Relaxed structures: R-3m NaHF2(01-12) on P63/mmc InSe(0001)

4 cells of NaHF2(01-12) on 5 of InSe(0001), with [2-1-10] along [1-100]; the film is strained by +3.8% and +1.3% in the plane and −1.5% along its normal. The learned potential PET-MAD placed the film on the substrate, for up to three pairs of terminations. DFT then relaxed up to 6 Å on each side of the interface, with the rest of the substrate held and the rest of the film rigid, and the same atoms of each slab alone.

The strained slab of R-3m NaHF2(01-12) alone (56 F, 28 H and 28 Na atoms), relaxed in r2SCAN+rVV10:
112
Lattice="0 6.9726 0 -10.0641 -3.4863 0 0 0 30.24" pbc="T T F"
F -8.451 -2.895 6.912
F -8.451 0.591 6.913
F -3.419 0.591 6.913
F -3.419 4.077 6.913
H -7.4 0.591 7.174
H -2.369 0.591 7.174
H -7.401 4.078 7.174
H -2.369 4.077 7.174
Na -9.836 -1.152 7.258
Na -4.804 -1.152 7.258
Na -9.836 2.334 7.258
Na -4.804 2.335 7.258
F -6.246 0.592 7.496
F -1.214 0.592 7.496
F -6.246 4.078 7.496
F -1.214 4.078 7.496
F -9.752 -1.151 9.501
F -4.72 -1.151 9.501
F -9.752 2.335 9.501
F -4.72 2.335 9.501
Na -6.163 0.595 9.806
Na -1.131 0.595 9.806
Na -6.163 4.081 9.806
Na -1.131 4.081 9.805
H -8.674 -1.149 9.862
H -3.643 -1.15 9.861
H -8.674 2.337 9.862
H -3.642 2.337 9.861
F -7.597 -1.146 10.209
F -7.597 2.34 10.209
F -2.565 2.34 10.209
F -2.565 5.827 10.209
F -5.943 0.573 12.066
F -0.911 0.573 12.066
F -5.943 4.059 12.066
F -0.911 4.059 12.066
H -9.92 -2.851 12.481
Na -7.404 -1.107 12.482
H -9.92 0.635 12.481
H -4.888 0.635 12.481
Na -7.404 2.379 12.482
Na -2.371 2.379 12.482
H -4.888 4.122 12.481
Na -2.371 5.866 12.482
F -8.865 -2.784 12.899
F -8.865 0.702 12.899
F -3.833 0.702 12.899
F -3.833 4.188 12.899
F -7.093 -1.17 14.703
F -7.093 2.316 14.703
F -2.061 2.316 14.703
F -2.061 5.802 14.703
Na -8.554 -2.85 15.119
H -6.038 -1.108 15.118
Na -8.554 0.636 15.119
Na -3.522 0.636 15.119
H -6.038 2.379 15.118
H -1.006 2.379 15.118
Na -3.522 4.122 15.119
H -1.006 5.865 15.118
F -10.015 -1.041 15.536
F -4.983 -1.041 15.536
F -10.015 2.445 15.536
F -4.983 2.445 15.536
F -8.244 0.573 17.34
F -3.212 0.573 17.34
F -8.244 4.059 17.34
F -3.212 4.059 17.34
Na -9.704 -1.107 17.756
Na -4.672 -1.107 17.756
H -7.189 0.635 17.756
H -2.157 0.635 17.756
Na -9.704 2.379 17.756
Na -4.672 2.379 17.756
H -7.189 4.122 17.756
H -2.157 4.122 17.756
F -6.134 0.702 18.173
F -1.102 0.702 18.173
F -6.134 4.188 18.173
F -1.102 4.188 18.173
F -9.492 -1.073 20.023
F -4.46 -1.073 20.023
F -9.492 2.413 20.023
F -4.46 2.413 20.023
H -8.412 -1.071 20.375
H -3.38 -1.071 20.375
Na -5.898 0.669 20.434
Na -0.866 0.669 20.434
H -8.412 2.415 20.375
H -3.38 2.415 20.375
Na -5.898 4.156 20.434
Na -0.866 4.156 20.434
F -7.343 -1.07 20.739
F -7.343 2.416 20.739
F -2.311 2.416 20.739
F -2.311 5.903 20.739
F -5.804 0.67 22.744
F -0.772 0.67 22.744
F -5.804 4.156 22.744
F -0.772 4.156 22.744
Na -7.258 -1.073 22.99
Na -7.258 2.414 22.99
Na -2.226 2.414 22.99
Na -2.226 5.9 22.99
H -9.696 -2.816 23.064
H -9.696 0.67 23.064
H -4.664 0.67 23.064
H -4.664 4.157 23.064
F -8.636 -2.816 23.323
F -8.636 0.67 23.323
F -3.604 0.67 23.323
F -3.604 4.157 23.323
